Relaxed point defects in TiB2 (P6/mmm)

Each is one defect in a periodic cell, named by the atoms that it adds and removes. Nearby atoms may have rearranged, and its site needn't be the most stable one. Unless it was free, the lattice is the bulk crystal's, which may come from another functional.

Nb in place of one B atom (B53NbTi27), relaxed in r2SCAN:
81
Lattice="9.075 0 -3.2218 -4.5375 7.8592 -3.2218 4.5375 7.8592 3.2218" pbc="T T T"
B 6.033 6.967 -4.855
B 2.933 8.674 -4.855
B 4.524 6.094 -4.841
B 2.991 6.952 -4.842
Nb 4.893 9.409 -4.263
Ti -1.402 7.796 -3.319
Ti 7.524 7.886 -3.259
Ti 4.543 2.625 -3.215
Ti 7.582 2.615 -3.186
Ti -0.009 5.241 -3.211
Ti 3.005 5.221 -3.186
Ti 6.043 5.24 -3.221
Ti 9.063 5.255 -3.218
Ti 1.486 7.842 -3.216
Ti 2.941 10.531 -3.2
Ti 7.574 13.125 -3.226
Ti 4.362 7.563 -3.082
Ti 6.232 10.784 -3.093
B -2.74 8.567 -2.067
B 6.024 8.754 -1.689
B 4.526 9.615 -1.672
B 4.535 0.884 -1.646
B 3.026 1.743 -1.637
B 6.027 1.748 -1.615
B -0.002 3.49 -1.604
B 3.019 3.486 -1.603
B 6.048 3.497 -1.609
B 9.078 3.618 -1.637
B 4.532 4.348 -1.597
B -1.507 4.358 -1.605
B 1.502 4.365 -1.604
B 7.546 4.405 -1.612
B 10.603 4.43 -1.63
B -1.515 6.093 -1.613
B 1.486 6.102 -1.584
B 7.541 6.141 -1.624
B 10.589 6.152 -1.625
B -0.013 6.988 -1.607
B 6.03 6.989 -1.604
B 9.06 7.009 -1.63
B 0.007 8.741 -1.612
B 3 8.721 -1.582
B 9.066 8.751 -1.62
B -1.506 9.637 -1.634
B 1.507 9.601 -1.604
B 7.563 9.628 -1.604
B 10.589 9.612 -1.608
B -1.498 11.388 -1.632
B 1.507 11.359 -1.609
B 4.537 11.379 -1.592
B 10.598 11.35 -1.598
B 0.007 12.238 -1.621
B 3.029 12.236 -1.61
B 9.093 12.23 -1.6
B 3.024 13.965 -1.642
B 6.036 13.976 -1.606
B 4.542 14.844 -1.65
B 4.518 6.067 -1.536
B 2.976 6.96 -1.537
B 7.597 11.391 -1.541
B 6.048 12.271 -1.546
Ti 1.538 2.644 -0.045
Ti 4.541 2.621 -0.01
Ti 3.021 5.247 0.013
Ti 6.05 5.244 0.002
Ti 9.073 5.281 -0.009
Ti 1.494 7.875 0.01
Ti 4.534 7.873 -0.015
Ti 7.555 7.869 -0.022
Ti 10.582 7.866 -0.008
Ti 0.005 10.491 0
Ti 3.028 10.48 -0.005
Ti 6.043 10.486 -0.012
Ti 1.517 13.087 -0.006
B 4.542 6.122 1.601
B 3.024 7.003 1.595
B 6.058 6.984 1.583
B 3.025 8.742 1.61
B 6.057 8.729 1.58
B 4.541 9.606 1.615
Ti 4.53 7.819 3.171

Zr in place of one Ti atom (B54Ti26Zr), relaxed in r2SCAN:
81
Lattice="9.075 0 -3.2218 -4.5375 7.8592 -3.2218 4.5375 7.8592 3.2218" pbc="T T T"
B 4.541 6.094 -4.789
B 3.01 6.978 -4.789
B 6.071 6.977 -4.789
B 3.01 8.744 -4.789
B 6.071 8.744 -4.789
B 4.541 9.628 -4.789
Ti 4.544 2.619 -3.221
Ti 7.563 2.626 -3.22
Ti 0 5.243 -3.221
Ti 3.024 5.235 -3.211
Ti 6.059 5.232 -3.211
Zr -4.534 7.861 -3.221
Ti -1.504 7.861 -3.22
Ti 1.505 7.861 -3.211
Ti 4.541 7.861 -3.206
Ti 7.573 7.861 -3.211
Ti 0 10.479 -3.221
Ti 3.024 10.487 -3.211
Ti 6.058 10.49 -3.211
Ti 4.544 13.102 -3.221
Ti 7.563 13.096 -3.22
B 4.541 0.875 -1.61
B 3.033 1.75 -1.618
B 6.048 1.75 -1.601
B 0.002 3.5 -1.618
B 3.029 3.493 -1.613
B 6.053 3.493 -1.606
B 9.079 3.5 -1.601
B -1.509 4.368 -1.61
B 1.514 4.368 -1.613
B 4.541 4.366 -1.61
B 7.567 4.368 -1.606
B 10.591 4.368 -1.61
B -1.505 6.111 -1.601
B 1.514 6.113 -1.61
B 4.541 6.112 -1.61
B 7.567 6.113 -1.61
B 10.586 6.111 -1.618
B 0.002 6.987 -1.606
B 3.026 6.987 -1.61
B 6.055 6.987 -1.61
B 9.079 6.987 -1.613
B 0.002 8.735 -1.606
B 3.026 8.735 -1.61
B 6.055 8.735 -1.61
B 9.079 8.735 -1.613
B -1.505 9.611 -1.601
B 1.514 9.608 -1.61
B 4.541 9.61 -1.61
B 7.567 9.608 -1.61
B 10.586 9.611 -1.618
B -1.509 11.354 -1.61
B 1.514 11.354 -1.613
B 4.541 11.356 -1.61
B 7.567 11.354 -1.606
B 10.591 11.354 -1.61
B 0.002 12.221 -1.618
B 3.029 12.229 -1.613
B 6.053 12.229 -1.606
B 9.079 12.221 -1.601
B 3.033 13.971 -1.618
B 6.048 13.971 -1.601
B 4.541 14.847 -1.61
Ti 1.518 2.626 0
Ti 0.003 5.237 0.001
Ti 3.023 5.232 -0.009
Ti 6.057 5.235 -0.008
Ti 1.508 7.861 -0.008
Ti 4.541 7.861 -0.013
Ti 7.576 7.861 -0.009
Ti 10.585 7.861 0
Ti 0.003 10.485 0.001
Ti 3.023 10.49 -0.009
Ti 6.057 10.487 -0.008
Ti 1.518 13.096 0
B 4.54 6.094 1.57
B 3.011 6.977 1.57
B 6.071 6.978 1.57
B 3.011 8.744 1.57
B 6.071 8.744 1.57
B 4.54 9.628 1.57

Zr in place of one B atom (B53Ti27Zr), relaxed in r2SCAN:
81
Lattice="9.075 0 -3.2218 -4.5375 7.8592 -3.2218 4.5375 7.8592 3.2218" pbc="T T T"
B 2.854 8.634 -4.998
B 6.228 8.633 -5.001
B 4.545 6.088 -4.853
B 3.011 6.944 -4.855
B 6.072 6.947 -4.859
Zr 4.543 9.608 -4.159
Ti 4.535 2.62 -3.221
Ti 7.547 2.635 -3.249
Ti 0.007 5.243 -3.221
Ti 3.023 5.232 -3.21
Ti 6.054 5.235 -3.233
Ti -1.474 7.842 -3.247
Ti 1.513 7.857 -3.236
Ti 7.569 7.861 -3.236
Ti 9.089 10.481 -3.21
Ti 7.571 13.104 -3.233
Ti 4.537 7.558 -3.123
Ti 2.767 10.632 -3.123
Ti 6.317 10.632 -3.122
B 9.078 3.697 -1.779
B 4.516 0.876 -1.629
B 3.017 1.742 -1.626
B 6.008 1.752 -1.637
B 0.006 3.495 -1.624
B 3.017 3.488 -1.609
B 6.028 3.504 -1.631
B -1.498 4.361 -1.625
B 1.512 4.37 -1.617
B 4.528 4.351 -1.606
B 7.537 4.404 -1.634
B 10.616 4.405 -1.637
B -1.498 6.093 -1.629
B 1.515 6.112 -1.614
B 4.538 6.073 -1.56
B 7.557 6.134 -1.617
B 10.604 6.135 -1.629
B 0.006 6.988 -1.627
B 3.012 6.977 -1.585
B 6.062 6.984 -1.589
B 9.076 6.991 -1.627
B 0.024 8.732 -1.616
B 3.03 8.732 -1.627
B 6.053 8.737 -1.628
B 9.081 8.735 -1.614
B -1.464 9.615 -1.634
B 1.508 9.601 -1.588
B 4.54 9.607 -1.608
B 7.583 9.599 -1.585
B 10.591 9.603 -1.617
B 10.603 11.348 -1.609
B -1.489 11.371 -1.631
B 1.481 11.377 -1.561
B 4.538 11.353 -1.628
B 7.603 11.372 -1.56
B -0.005 12.247 -1.606
B 3.027 12.246 -1.586
B 6.052 12.237 -1.588
B 9.1 12.224 -1.605
B 3.026 13.975 -1.614
B 6.04 13.956 -1.617
B 4.539 14.843 -1.627
Ti 1.537 2.631 -0.028
Ti 4.534 2.624 -0.011
Ti 3.03 5.247 0.001
Ti 9.077 5.244 -0.014
Ti 0.001 5.282 -0.025
Ti 6.048 5.25 0.011
Ti 10.557 7.84 -0.025
Ti 1.511 7.863 0.001
Ti 4.542 7.868 -0.009
Ti 7.565 7.856 0
Ti 3.033 10.476 -0.009
Ti 6.046 10.478 -0.009
Ti 1.519 13.096 0.001
B 4.54 6.128 1.612
B 3.028 7.001 1.597
B 6.057 6.99 1.604
B 3.027 8.737 1.598
B 6.052 8.732 1.598
B 4.541 9.607 1.624
Ti 4.538 7.838 3.194

Ta in place of one Ti atom (B54TaTi26), relaxed in r2SCAN:
81
Lattice="9.075 0 -3.2218 -4.5375 7.8592 -3.2218 4.5375 7.8592 3.2218" pbc="T T T"
B 4.537 6.103 -4.814
B 3.016 6.981 -4.814
B 6.059 6.981 -4.814
B 3.016 8.737 -4.814
B 6.059 8.737 -4.814
B 4.537 9.616 -4.814
Ti 4.538 2.62 -3.222
Ti 7.562 2.621 -3.222
Ti 0 5.24 -3.222
Ti 3.024 5.238 -3.22
Ti 6.051 5.237 -3.219
Ti -1.511 7.859 -3.222
Ti 1.51 7.859 -3.219
Ti 4.537 7.859 -3.22
Ti 7.564 7.859 -3.22
Ti 3.024 10.481 -3.22
Ti 6.051 10.481 -3.219
Ti 7.562 13.098 -3.222
B 4.537 0.873 -1.611
B 3.029 1.749 -1.612
B 6.046 1.749 -1.61
B 0 3.497 -1.612
B 3.026 3.494 -1.611
B 6.049 3.494 -1.61
B 9.075 3.497 -1.61
B -1.513 4.366 -1.611
B 1.513 4.367 -1.611
B 4.537 4.366 -1.611
B 7.562 4.367 -1.61
B 10.588 4.366 -1.611
B -1.509 6.111 -1.61
B 1.513 6.113 -1.611
B 4.537 6.113 -1.611
B 7.562 6.113 -1.611
B 10.584 6.111 -1.612
B 0.001 6.986 -1.61
B 3.025 6.986 -1.611
B 6.05 6.986 -1.611
B 9.074 6.986 -1.611
B 0.001 8.732 -1.61
B 3.025 8.732 -1.611
B 6.05 8.732 -1.611
B 9.074 8.732 -1.611
B -1.509 9.608 -1.61
B 1.513 9.606 -1.611
B 4.537 9.606 -1.611
B 7.562 9.606 -1.611
B 10.584 9.608 -1.612
B -1.513 11.352 -1.611
B 1.513 11.351 -1.611
B 4.537 11.352 -1.611
B 7.562 11.351 -1.61
B 10.588 11.352 -1.611
B 0 12.221 -1.612
B 3.026 12.225 -1.611
B 6.049 12.225 -1.61
B 9.075 12.221 -1.61
B 3.029 13.97 -1.612
B 6.046 13.97 -1.61
B 4.537 14.845 -1.611
Ta 0 0 0
Ti 1.513 2.621 0
Ti 4.537 2.62 0
Ti 0 5.239 0
Ti 3.024 5.237 -0.002
Ti 6.051 5.238 -0.002
Ti 9.075 5.24 0
Ti 1.511 7.859 -0.002
Ti 4.537 7.859 -0.001
Ti 7.565 7.859 -0.002
Ti 10.586 7.859 0
Ti 0 10.479 0
Ti 3.024 10.481 -0.002
Ti 6.051 10.481 -0.002
Ti 1.513 13.098 0
B 4.538 6.103 1.592
B 3.016 6.981 1.592
B 6.059 6.981 1.592
B 3.016 8.737 1.592
B 6.059 8.737 1.592
B 4.538 9.616 1.592

Ta in place of one B atom (B53TaTi27), relaxed in r2SCAN:
81
Lattice="9.075 0 -3.2218 -4.5375 7.8592 -3.2218 4.5375 7.8592 3.2218" pbc="T T T"
B 6.032 6.969 -4.854
B 2.933 8.675 -4.857
B 4.525 6.095 -4.838
B 2.992 6.952 -4.839
Ta 4.88 9.416 -4.292
Ti -1.4 7.795 -3.319
Ti 7.521 7.887 -3.26
Ti 4.544 2.625 -3.214
Ti 7.58 2.616 -3.19
Ti -0.009 5.241 -3.21
Ti 3.005 5.221 -3.187
Ti 6.044 5.24 -3.22
Ti 9.064 5.255 -3.217
Ti 1.487 7.842 -3.215
Ti 2.937 10.533 -3.199
Ti 7.575 13.127 -3.225
Ti 4.368 7.559 -3.068
Ti 6.238 10.78 -3.079
B -2.737 8.566 -2.079
B 6.029 8.751 -1.684
B 4.527 9.614 -1.687
B 4.544 14.844 -1.65
B 4.535 0.884 -1.646
B 3.026 1.742 -1.638
B 6.025 1.748 -1.616
B -0.002 3.49 -1.605
B 3.019 3.486 -1.604
B 6.047 3.497 -1.609
B 9.077 3.618 -1.639
B 4.531 4.348 -1.596
B -1.507 4.359 -1.607
B 1.502 4.366 -1.605
B 7.545 4.406 -1.612
B 10.603 4.429 -1.627
B -1.515 6.094 -1.613
B 1.485 6.102 -1.583
B 7.542 6.141 -1.623
B 10.589 6.152 -1.624
B -0.013 6.988 -1.607
B 6.032 6.989 -1.601
B 9.06 7.008 -1.629
B 0.007 8.74 -1.611
B 3 8.72 -1.581
B 9.067 8.751 -1.62
B -1.508 9.637 -1.633
B 1.506 9.601 -1.603
B 7.565 9.627 -1.602
B 10.589 9.612 -1.609
B 10.599 11.35 -1.598
B -1.499 11.387 -1.628
B 1.507 11.359 -1.608
B 4.537 11.379 -1.591
B 0.007 12.238 -1.621
B 3.029 12.236 -1.61
B 9.094 12.231 -1.599
B 3.025 13.964 -1.641
B 6.037 13.976 -1.604
B 4.518 6.065 -1.532
B 2.975 6.958 -1.534
B 7.599 11.392 -1.538
B 6.048 12.273 -1.543
Ti 1.537 2.647 -0.051
Ti 4.539 2.621 -0.01
Ti 3.02 5.245 0.014
Ti 6.05 5.244 0.003
Ti 9.074 5.279 -0.008
Ti 1.493 7.875 0.011
Ti 4.535 7.873 -0.017
Ti 7.557 7.868 -0.019
Ti 10.582 7.865 -0.009
Ti 0.006 10.492 0.001
Ti 3.028 10.481 -0.006
Ti 6.042 10.485 -0.014
Ti 1.516 13.088 -0.006
B 4.542 6.122 1.6
B 3.023 7.002 1.593
B 6.059 6.983 1.582
B 3.025 8.742 1.609
B 6.057 8.729 1.579
B 4.541 9.606 1.612
Ti 4.527 7.818 3.165
